Relaxed structures from a DFT study of these cases:
- a Si dangling bond (backed by three Si) with added Cl near the interface of Al2O3 on Si(001)
- a Si dangling bond (backed by three Si) near the interface of Al2O3 on Si(001)

They can include metastable forms and reference structures, such as a clean host or a free molecule. Learned potentials proposed many of the starting structures, and made any amorphous part.

A periodic cell (Al54ClH3O93Si104, charge -2), relaxed in r2SCAN:
255
Lattice="10.8885 0 0 0 10.8885 0 0.0498 0.3116 31.9149" pbc="T T T"
O 1.426 4.23 0.075
O 4.024 7.101 0.115
Si 8.358 2.588 0.543
Si 0.221 5.292 0.542
Si 5.093 5.922 0.528
Si 6.006 10.433 0.495
Si 7.736 8.762 0.644
Si 10.694 0.462 0.666
Si 2.551 3.179 0.703
Si 3.03 8.263 0.721
Si 6.87 1.337 1.846
Si 1.379 6.96 1.815
Si 6.8 6.97 1.841
Si 9.552 4.164 1.889
Si 9.502 9.704 1.874
Si 1.425 1.546 1.971
Si 4.103 4.334 1.98
Si 4.312 9.679 2.004
Si 2.843 0.152 3.243
Si 5.518 2.837 3.158
Si 8.199 5.59 3.175
Si 0.035 8.317 3.179
Si 10.893 2.855 3.335
Si 2.711 5.656 3.316
Si 8.215 0.135 3.352
Si 5.543 8.267 3.379
Si 4.163 1.533 4.609
Si 6.86 4.209 4.558
Si 9.562 6.954 4.572
Si 1.426 9.667 4.563
Si 9.574 1.492 4.698
Si 1.389 4.244 4.654
Si 4.113 6.95 4.683
Si 6.891 9.636 4.714
Si 0.086 0.119 5.981
Si 5.501 0.151 6.003
Si 2.781 2.871 5.979
Si 8.201 2.882 5.996
Si 0.029 5.609 5.988
Si 5.499 5.552 5.965
Si 2.757 8.328 5.996
Si 8.255 8.276 6.03
Si 4.147 4.214 7.345
Si 1.434 1.491 7.35
Si 6.866 1.505 7.374
Si 9.573 4.233 7.359
Si 6.859 6.906 7.355
Si 1.411 6.957 7.361
Si 4.127 9.672 7.362
Si 9.628 9.653 7.358
Si 2.777 0.133 8.735
Si 8.261 0.128 8.707
Si 0.052 2.848 8.707
Si 5.495 2.867 8.721
Si 2.792 5.579 8.701
Si 8.223 5.574 8.739
Si 0.074 8.314 8.742
Si 5.498 8.289 8.706
Si 4.152 1.492 10.073
Si 9.603 1.477 10.112
Si 1.423 4.216 10.052
Si 6.875 4.198 10.097
Si 4.147 6.925 10.093
Si 9.586 6.962 10.081
Si 6.899 9.641 10.052
Si 1.416 9.672 10.123
Si 5.574 0.148 11.387
Si 2.752 2.822 11.411
Si 0.062 5.591 11.399
Si 0.057 0.123 11.527
Si 8.213 2.819 11.47
Si 5.553 5.585 11.458
Si 2.78 8.289 11.451
Si 8.239 8.307 11.474
Si 4.176 4.15 12.706
Si 9.589 4.234 12.74
Si 4.226 9.674 12.694
Si 1.372 6.944 12.809
Si 6.9 1.42 12.885
Si 1.434 1.503 12.872
Si 6.929 6.93 12.871
Si 9.547 9.658 12.915
Si 2.826 5.528 13.985
Si 5.472 2.789 14.143
Si 10.878 2.9 14.149
Si 5.561 8.393 14.117
Si 2.901 10.976 14.092
Si 8.3 5.516 14.22
Si 10.878 8.258 14.263
Si 8.227 11.003 14.403
Si 4.136 6.975 15.246
Si 1.487 4.222 15.365
Si 1.463 9.719 15.403
Si 6.873 4.096 15.47
Si 4.148 1.453 15.585
Si 9.645 1.591 15.695
Si 9.539 6.857 15.761
Si 6.781 9.59 15.788
Si 5.595 5.716 16.518
Si 0.657 0.615 16.637
Si 2.235 2.351 16.565
Si 2.668 8.147 16.632
Si 0.533 5.794 16.783
Si 5.624 0.375 17.115
Si 7.967 2.681 17.066
O 1.576 7.018 17.166
Si 7.961 8.029 17.174
Cl 9.876 9.495 17.295
O 6.69 6.653 17.441
O 6.966 1.351 17.534
H 4.722 5.078 17.533
O 3.599 8.703 17.816
O 2.306 2.532 18.217
O 0.452 5.037 18.23
O 8.173 3.398 18.47
O 5.245 0.271 18.761
O 7.957 8.369 18.778
Al 1.584 0.812 19.099
Al 1.187 3.63 19.238
Al 6.403 6.284 19.246
O 1.546 9.982 19.337
Al 6.976 0.88 19.477
Al 3.682 8.296 19.501
O 8.726 0.585 19.624
O 0.363 2.066 19.615
O 2.593 4.774 19.564
O 5.348 7.602 19.625
O 5.595 4.782 19.698
O 7.964 5.681 19.798
Al 1.172 6.051 19.762
O 2.216 7.481 20.041
Al 8.552 9.607 20.03
Al 7.465 3.884 20.129
O 10.669 7.188 20.112
O 6.515 2.311 20.319
O 2.895 1.051 20.397
Al 0.827 8.768 20.361
Al 4.407 11.03 20.431
Al 4.045 4.541 20.491
Al 9.825 1.651 20.557
O 0.402 4.639 20.607
O 6.86 10.225 20.58
Al 9.06 6.712 20.699
O 4.266 9.352 20.802
O 10.138 9.614 20.803
O 9.019 3.178 21.104
Al 6.027 8.523 21.1
O 8.073 8.154 21.229
O 4.151 3.109 21.529
O 6.106 6.738 21.853
O 5.089 0.782 21.965
O 10.579 0.958 22.003
Al 2.893 1.876 21.973
Al 5.809 2.529 22.05
O 6.883 4.099 22.032
O 3.449 5.526 21.976
Al 10.392 4.489 22.09
O 1.345 9.205 22.125
O 9.064 5.731 22.205
O 1.6 3.076 22.378
Al 10.629 10.063 22.498
Al 4.656 6.509 22.754
O 6.209 9.137 22.846
Al 6.644 10.929 22.817
O 7.316 1.694 22.869
Al 8.302 3.145 22.903
Al 2.187 4.654 22.892
O 0.72 5.613 23.032
Al 7.185 5.644 23.041
Al 8.206 8.482 22.987
O 9.994 8.339 23.233
O 2.197 0.87 23.268
O 3.962 7.981 23.317
O 8.353 10.267 23.273
Al 0.466 1.877 23.396
O 10.067 3.207 23.37
Al 2.413 8.783 23.407
O 5.241 2.775 23.94
Al 10.91 6.999 23.924
O 5.479 5.616 24.01
O 7.692 7.146 24.022
O 10.784 10.829 24.234
O 7.941 4.371 24.268
Al 4.983 9.202 24.294
O 2.961 4.216 24.425
O 5.715 10.862 24.491
O 1.463 7.832 24.576
Al 4.729 4.251 24.683
O 3.154 9.751 24.777
Al 9.159 10.524 24.835
Al 2.081 0.458 25.024
Al 5.042 1.45 25.042
O 1.021 2.096 25.222
O 10.254 6.171 25.345
O 3.41 1.589 25.647
Al 8.847 5.096 25.551
Al 7.397 7.705 25.675
O 5.71 8.326 25.687
O 8.547 9.089 25.717
Al 2.311 3.161 25.786
O 8.586 0.649 26.2
Al 2.007 8.492 26.162
O 1.399 10.262 26.437
O 5.852 2.038 26.534
O 4.499 4.378 26.473
O 7.728 6.121 26.474
O 1.835 4.899 26.623
O 9.844 4.253 26.798
O 3.463 7.467 26.77
Al 0.259 5.782 26.898
Al 3.399 5.732 27.035
Al 7.338 1.399 27.142
O 0.794 7.557 27.173
Al 5.172 8.139 27.433
Al 8.228 9.787 27.37
O 2.757 2.887 27.683
Al 4.725 2.895 27.651
O 7.258 8.323 27.712
Al 0.394 10.893 27.738
Al 9.648 3.006 27.973
O 9.929 9.756 27.993
O 7.94 2.669 28.166
Al 7.615 6.621 28.189
O 7.037 10.925 28.201
O 10.61 1.557 28.323
O 5.656 6.575 28.283
O 4.674 9.44 28.422
Al 10.649 8.16 28.485
O 9.426 6.933 28.571
Al 1.891 4.229 28.724
O 0.485 5.267 28.676
O 4.436 1.38 28.778
O 3.315 5.298 28.818
Al 2.705 1.574 28.92
O 5.598 3.797 28.946
O 1.795 10.974 28.93
Al 5.454 10.784 29.118
O 7.952 5.25 29.311
Al 4.989 5.414 29.404
Al 7.28 3.657 29.524
Al 9.806 5.436 29.621
O 9.881 3.535 29.673
O 1.642 2.752 29.83
O 0.578 8.603 29.893
Al 10.864 2.118 30.148
Al 1.413 9.971 30.366
O 5.716 10.936 30.843
O 0.409 0.471 31.021
O 5.501 5.558 31.031
O 7.521 3.174 31.154
O 10.282 6.015 31.186
H 8.201 8.695 31.173
H 3.392 2.856 31.527
O 2.612 9.637 31.518
O 9.781 2.006 31.882

A periodic cell (Al54ClH3O93Si104), relaxed in HSE06:
255
Lattice="10.8885 0 0 0 10.8885 0 0.0498 0.3116 31.9149" pbc="T T T"
O 1.423 4.228 0.079
O 4.019 7.088 0.126
Si 0.219 5.287 0.539
Si 5.096 5.921 0.536
Si 6.001 10.42 0.504
Si 8.364 2.578 0.551
Si 10.688 0.456 0.682
Si 2.543 3.18 0.712
Si 3.026 8.245 0.728
Si 7.73 8.761 0.658
Si 6.863 1.332 1.84
Si 1.371 6.951 1.815
Si 6.792 6.973 1.847
Si 9.548 4.163 1.885
Si 9.491 9.702 1.884
Si 1.418 1.549 1.977
Si 4.1 4.334 1.979
Si 4.304 9.674 2.001
Si 5.512 2.834 3.146
Si 2.838 0.152 3.233
Si 8.194 5.591 3.165
Si 0.028 8.314 3.17
Si 8.203 0.137 3.346
Si 10.885 2.859 3.328
Si 2.704 5.654 3.308
Si 5.536 8.269 3.374
Si 6.851 4.212 4.538
Si 1.417 9.669 4.542
Si 4.155 1.536 4.593
Si 1.379 4.246 4.641
Si 9.553 6.957 4.556
Si 9.559 1.5 4.68
Si 4.101 6.955 4.667
Si 6.879 9.642 4.702
Si 0.074 0.124 5.945
Si 5.49 5.558 5.935
Si 5.49 0.159 5.98
Si 2.77 2.873 5.956
Si 8.19 2.891 5.971
Si 0.019 5.615 5.964
Si 2.747 8.335 5.97
Si 8.245 8.283 6.005
Si 1.414 1.492 7.313
Si 6.853 1.519 7.342
Si 4.136 4.225 7.308
Si 9.56 4.243 7.327
Si 6.846 6.916 7.319
Si 1.4 6.966 7.327
Si 4.114 9.681 7.328
Si 9.617 9.669 7.319
Si 2.756 0.137 8.689
Si 8.251 0.146 8.664
Si 0.037 2.854 8.661
Si 5.482 2.885 8.679
Si 2.785 5.592 8.658
Si 8.209 5.587 8.695
Si 0.062 8.33 8.691
Si 5.486 8.301 8.663
Si 4.125 1.507 10.006
Si 1.413 4.222 9.992
Si 4.143 6.935 10.047
Si 9.571 6.985 10.018
Si 6.886 9.66 9.996
Si 9.58 1.503 10.069
Si 6.852 4.225 10.051
Si 1.404 9.672 10.078
Si 5.546 0.174 11.305
Si 0.054 5.611 11.312
Si 2.758 2.851 11.351
Si 8.183 2.853 11.419
Si 5.544 5.61 11.425
Si 2.77 8.285 11.401
Si 8.215 8.315 11.408
Si 0.038 0.135 11.457
Si 4.234 9.674 12.613
Si 4.17 4.17 12.671
Si 9.547 4.312 12.658
Si 1.383 6.904 12.741
Si 1.424 1.522 12.774
Si 6.826 1.473 12.799
Si 6.917 6.961 12.838
Si 9.522 9.671 12.821
Si 10.858 2.976 13.994
Si 2.826 5.507 13.982
Si 2.931 11.002 13.976
Si 5.461 2.856 14.142
Si 10.866 8.232 14.111
Si 5.546 8.418 14.084
Si 8.292 5.57 14.212
Si 8.137 11.024 14.233
Si 4.166 6.953 15.228
Si 1.513 9.621 15.182
Si 1.444 4.189 15.346
Si 9.471 1.703 15.408
Si 4.125 1.463 15.54
Si 6.845 4.185 15.512
Si 9.597 6.938 15.694
Si 6.776 9.677 15.713
Si 0.492 0.599 16.049
Si 2.15 2.251 16.509
Si 5.69 5.883 16.627
Si 2.685 8.123 16.567
Si 0.525 5.794 16.756
Si 7.955 2.724 17.046
Si 5.612 0.43 17.096
O 1.561 7.031 17.107
Si 7.953 8.091 17.054
O 6.828 6.897 17.289
O 6.995 1.364 17.513
H 4.901 5.311 17.734
O 3.581 8.72 17.746
Cl 10.713 10.72 17.879
O 2.065 2.225 18.165
O 0.468 5.018 18.201
O 8.454 8.731 18.441
O 8.263 3.358 18.472
O 5.191 0.391 18.725
Al 1.614 0.737 19.344
Al 1.068 3.551 19.264
Al 7.007 0.894 19.442
Al 3.523 8.48 19.47
O 1.871 9.874 19.496
O 2.505 4.576 19.598
O 5.318 7.668 19.64
O 8.736 0.617 19.729
O 0.387 1.99 19.801
O 5.418 4.721 19.831
Al 1.151 5.986 19.757
O 7.874 5.65 19.856
Al 6.202 6.221 20.011
O 2.228 7.397 20.031
Al 8.625 9.623 19.986
Al 7.575 3.811 20.149
O 10.681 7.16 20.116
O 6.54 2.313 20.318
O 6.867 10.164 20.329
Al 4.452 0.266 20.435
Al 0.88 8.688 20.435
O 2.921 1.132 20.495
Al 3.911 4.427 20.589
O 0.281 4.624 20.572
Al 9.816 1.615 20.693
Al 9.087 6.641 20.705
O 4.254 9.475 20.757
O 10.236 9.642 20.765
Al 5.933 8.748 20.978
O 8.113 8.138 21.108
O 9.041 3.154 21.16
O 4.144 3.061 21.675
O 6.113 6.631 21.786
O 5.228 0.759 21.955
O 3.398 5.502 22.008
O 10.564 0.917 22.112
Al 2.827 1.922 22.077
Al 5.852 2.513 22.094
O 6.917 4.065 22.062
Al 10.419 4.457 22.139
O 9.067 5.696 22.225
O 1.359 9.148 22.169
O 1.537 3.115 22.419
Al 10.646 10.017 22.544
Al 4.655 6.468 22.741
O 6.215 9.147 22.748
O 7.369 1.681 22.918
Al 8.183 8.451 22.905
Al 6.67 10.942 22.928
Al 8.322 3.136 22.968
Al 2.17 4.656 22.988
O 0.712 5.617 23.042
Al 7.214 5.585 23.095
O 9.979 8.301 23.19
O 2.162 0.88 23.315
O 3.991 7.96 23.275
O 8.353 10.221 23.273
O 10.07 3.191 23.43
Al 2.432 8.739 23.448
Al 0.444 1.842 23.502
O 5.296 2.736 23.995
O 5.481 5.57 23.979
Al 10.902 6.995 23.954
O 7.644 7.149 23.969
O 7.956 4.361 24.306
Al 4.981 9.179 24.287
O 10.784 10.761 24.285
O 2.983 4.16 24.456
O 5.729 10.828 24.512
O 1.47 7.812 24.607
Al 4.752 4.213 24.715
O 3.195 9.749 24.732
Al 9.154 10.461 24.855
Al 2.109 0.422 25.071
Al 5.063 1.419 25.098
O 1.033 2.059 25.284
O 10.266 6.145 25.362
Al 8.873 5.065 25.593
O 3.425 1.557 25.668
Al 7.393 7.677 25.658
O 5.706 8.292 25.659
O 8.555 9.031 25.712
Al 2.332 3.13 25.847
O 8.549 0.584 26.198
Al 2 8.432 26.223
O 4.511 4.344 26.492
O 7.729 6.099 26.451
O 1.446 10.212 26.462
O 5.862 1.994 26.58
O 1.853 4.875 26.628
O 9.867 4.221 26.813
O 3.47 7.431 26.773
Al 0.275 5.743 26.928
Al 3.415 5.698 27.072
Al 7.35 1.357 27.185
O 0.797 7.513 27.2
Al 5.193 8.111 27.432
Al 8.228 9.751 27.366
O 2.772 2.864 27.714
Al 4.739 2.863 27.696
O 7.246 8.285 27.683
Al 0.414 10.854 27.762
Al 9.668 2.976 27.995
O 9.936 9.722 27.961
O 7.96 2.641 28.173
Al 7.618 6.587 28.175
O 7.054 10.88 28.23
O 10.62 1.521 28.332
O 5.658 6.538 28.267
O 4.691 9.419 28.399
Al 10.637 8.134 28.493
O 9.429 6.894 28.551
O 0.5 5.23 28.69
O 4.44 1.352 28.803
Al 1.905 4.2 28.779
O 3.33 5.266 28.843
O 1.802 10.952 28.95
Al 2.713 1.547 28.954
O 5.615 3.774 28.967
Al 5.459 10.747 29.136
O 7.964 5.221 29.293
Al 5.009 5.394 29.422
Al 7.299 3.631 29.534
Al 9.811 5.409 29.626
O 9.893 3.508 29.682
O 1.648 2.72 29.852
O 0.556 8.61 29.886
Al 10.867 2.088 30.168
Al 1.403 9.955 30.388
O 5.713 10.904 30.853
O 0.406 0.455 31.04
O 5.52 5.567 31.039
O 7.534 3.165 31.162
O 10.285 6.004 31.18
H 8.202 8.691 31.193
H 3.383 2.855 31.54
O 2.603 9.611 31.525
O 9.785 1.996 31.891

A periodic cell (Al54ClH3O93Si104, charge -1, net moment 1 μB), relaxed in HSE06:
255
Lattice="10.8885 0 0 0 10.8885 0 0.0498 0.3116 31.9149" pbc="T T T"
O 1.406 4.206 0.109
O 3.996 7.079 0.141
Si 5.078 5.914 0.544
Si 5.989 10.417 0.51
Si 8.353 2.579 0.552
Si 0.209 5.278 0.558
Si 10.679 0.461 0.679
Si 2.528 3.162 0.74
Si 3.008 8.238 0.749
Si 7.714 8.751 0.674
Si 6.854 1.326 1.849
Si 1.358 6.939 1.841
Si 9.531 4.157 1.901
Si 6.773 6.962 1.865
Si 9.482 9.698 1.889
Si 1.4 1.535 2.003
Si 4.089 4.322 1.995
Si 4.293 9.665 2.016
Si 5.497 2.818 3.167
Si 8.173 5.577 3.188
Si 0.009 8.303 3.191
Si 2.821 0.134 3.257
Si 2.691 5.636 3.333
Si 8.19 0.124 3.359
Si 10.864 2.846 3.35
Si 5.518 8.256 3.396
Si 4.138 1.517 4.618
Si 6.834 4.192 4.564
Si 9.534 6.942 4.582
Si 1.401 9.649 4.57
Si 9.543 1.482 4.705
Si 1.364 4.227 4.668
Si 4.086 6.937 4.694
Si 6.866 9.625 4.723
Si 0.056 0.103 5.976
Si 5.472 0.135 6.008
Si 2.75 2.849 5.988
Si 8.17 2.868 6.001
Si 5.471 5.534 5.965
Si 10.888 5.594 5.993
Si 2.728 8.312 6.001
Si 8.225 8.262 6.036
Si 4.117 4.198 7.342
Si 1.396 1.466 7.353
Si 6.835 1.492 7.375
Si 9.54 4.218 7.36
Si 1.381 6.941 7.361
Si 6.827 6.888 7.354
Si 9.601 9.644 7.354
Si 4.096 9.655 7.362
Si 2.737 0.104 8.732
Si 8.231 0.117 8.7
Si 0.013 2.826 8.702
Si 5.461 2.852 8.716
Si 2.761 5.561 8.693
Si 8.187 5.555 8.735
Si 0.042 8.3 8.731
Si 5.463 8.268 8.701
Si 4.108 1.474 10.05
Si 1.389 4.194 10.032
Si 6.87 9.622 10.03
Si 9.56 1.468 10.116
Si 6.834 4.184 10.094
Si 4.115 6.901 10.088
Si 9.551 6.952 10.06
Si 1.383 9.638 10.126
Si 5.531 0.129 11.338
Si 2.717 2.805 11.385
Si 0.028 5.575 11.357
Si 8.2 8.285 11.45
Si 8.156 2.807 11.472
Si 5.517 5.568 11.457
Si 2.74 8.24 11.45
Si 0.02 10.992 11.505
Si 4.215 9.633 12.644
Si 4.133 4.127 12.694
Si 9.53 4.267 12.704
Si 1.396 1.488 12.833
Si 1.342 6.867 12.805
Si 6.808 1.402 12.856
Si 6.897 6.918 12.862
Si 9.504 9.639 12.877
Si 10.837 2.919 14.04
Si 2.781 5.447 14.016
Si 2.904 10.966 13.991
Si 5.402 2.776 14.148
Si 5.529 8.375 14.093
Si 8.265 5.533 14.221
Si 10.841 8.211 14.185
Si 8.132 10.976 14.319
Si 4.114 6.942 15.219
Si 1.505 9.619 15.232
Si 1.418 4.118 15.398
Si 9.487 1.658 15.493
Si 6.829 4.097 15.46
Si 4.077 1.399 15.576
Si 9.549 6.876 15.744
Si 6.735 9.591 15.768
Si 0.432 0.488 16.232
Si 5.588 5.733 16.514
Si 2.108 2.172 16.577
Si 2.662 8.115 16.59
Si 0.518 5.77 16.766
Si 7.92 2.688 17.036
Si 5.593 0.376 17.109
O 1.553 7.006 17.127
Si 7.865 7.961 17.124
O 6.959 1.336 17.518
O 6.716 6.667 17.453
Cl 10.2 10.075 17.507
H 4.757 5.141 17.587
O 3.57 8.706 17.771
O 2.23 2.326 18.232
O 0.467 5.03 18.23
O 8.175 3.38 18.445
O 8.225 8.505 18.6
O 5.206 0.32 18.746
Al 1.161 3.618 19.244
Al 1.701 0.873 19.349
Al 6.372 6.242 19.299
O 1.595 10.059 19.334
Al 6.99 0.89 19.444
O 2.604 4.694 19.541
Al 3.718 8.316 19.453
O 5.402 7.643 19.558
O 8.728 0.614 19.685
O 0.37 2.04 19.656
O 5.572 4.76 19.71
Al 1.193 6.053 19.738
O 7.968 5.69 19.776
O 2.244 7.493 19.979
Al 8.588 9.638 20.006
Al 7.513 3.863 20.128
O 10.704 7.201 20.093
O 6.539 2.308 20.322
Al 0.869 8.795 20.346
O 6.841 10.181 20.424
O 3.002 1.069 20.523
Al 4.038 4.511 20.513
Al 4.513 11.03 20.469
Al 9.831 1.646 20.611
O 0.42 4.649 20.603
Al 9.091 6.72 20.67
O 4.288 9.35 20.776
O 10.179 9.637 20.791
O 9.044 3.187 21.098
Al 6.048 8.554 21.065
O 8.099 8.175 21.165
O 4.211 3.122 21.589
O 6.115 6.757 21.797
O 5.181 0.777 22
O 10.62 0.96 22.031
O 6.926 4.106 22.02
O 3.448 5.542 21.953
Al 2.979 1.906 22.08
Al 5.873 2.534 22.068
Al 10.424 4.524 22.096
O 1.383 9.209 22.111
O 9.086 5.748 22.174
O 1.652 3.087 22.39
Al 10.665 10.059 22.508
Al 4.677 6.518 22.723
O 6.243 9.172 22.814
O 7.373 1.716 22.897
Al 8.347 3.172 22.908
Al 2.209 4.673 22.909
Al 8.223 8.493 22.95
Al 6.68 10.96 22.92
O 0.744 5.634 23.027
Al 7.212 5.652 23.028
O 10.013 8.339 23.205
O 2.23 0.876 23.3
O 10.113 3.227 23.35
O 3.99 7.99 23.299
O 8.383 10.273 23.276
Al 0.514 1.894 23.411
Al 2.44 8.795 23.411
Al 0.044 7.017 23.933
O 5.278 2.764 23.965
O 5.502 5.601 23.957
O 7.698 7.164 23.985
O 7.988 4.398 24.25
O 10.819 10.806 24.245
Al 5.003 9.199 24.294
O 2.995 4.222 24.423
O 5.741 10.86 24.527
O 1.484 7.854 24.573
Al 4.761 4.253 24.683
O 3.189 9.757 24.768
Al 9.196 10.504 24.845
Al 2.105 0.459 25.053
Al 5.068 1.452 25.082
O 1.054 2.107 25.224
O 10.287 6.169 25.343
Al 8.883 5.098 25.555
O 3.433 1.594 25.661
Al 7.419 7.703 25.659
O 5.732 8.315 25.669
O 8.576 9.072 25.703
Al 2.348 3.171 25.802
O 8.583 0.62 26.199
Al 2.033 8.485 26.176
O 7.751 6.12 26.45
O 4.521 4.376 26.468
O 1.441 10.261 26.456
O 5.88 2.034 26.56
O 1.864 4.897 26.619
O 9.871 4.248 26.793
O 3.489 7.46 26.763
Al 0.286 5.775 26.906
Al 3.425 5.729 27.046
Al 7.364 1.388 27.167
O 0.821 7.549 27.169
Al 5.208 8.134 27.428
Al 8.247 9.784 27.355
O 2.789 2.891 27.697
Al 4.75 2.896 27.673
O 7.28 8.312 27.683
Al 0.426 10.882 27.765
Al 9.68 3.008 27.982
O 9.95 9.751 27.963
O 7.973 2.666 28.168
Al 7.641 6.613 28.171
O 7.065 10.912 28.216
O 10.636 1.553 28.325
O 5.684 6.57 28.274
O 4.71 9.44 28.402
O 9.455 6.918 28.547
Al 10.663 8.159 28.468
Al 1.92 4.226 28.741
O 0.511 5.255 28.672
O 4.458 1.38 28.791
O 3.344 5.295 28.82
Al 2.73 1.578 28.938
O 5.629 3.803 28.951
O 1.818 10.981 28.955
Al 5.474 10.774 29.13
O 7.981 5.248 29.297
Al 5.018 5.42 29.411
Al 7.312 3.657 29.528
Al 9.831 5.433 29.621
O 9.906 3.532 29.676
O 1.664 2.753 29.834
O 0.58 8.631 29.866
Al 10.886 2.115 30.157
Al 1.414 9.976 30.388
O 5.712 10.912 30.855
O 0.413 0.479 31.037
O 5.503 5.572 31.041
O 7.535 3.178 31.157
O 10.3 6.008 31.186
H 8.183 8.676 31.21
H 3.358 2.824 31.568
O 2.583 9.61 31.551
O 9.776 2.002 31.893
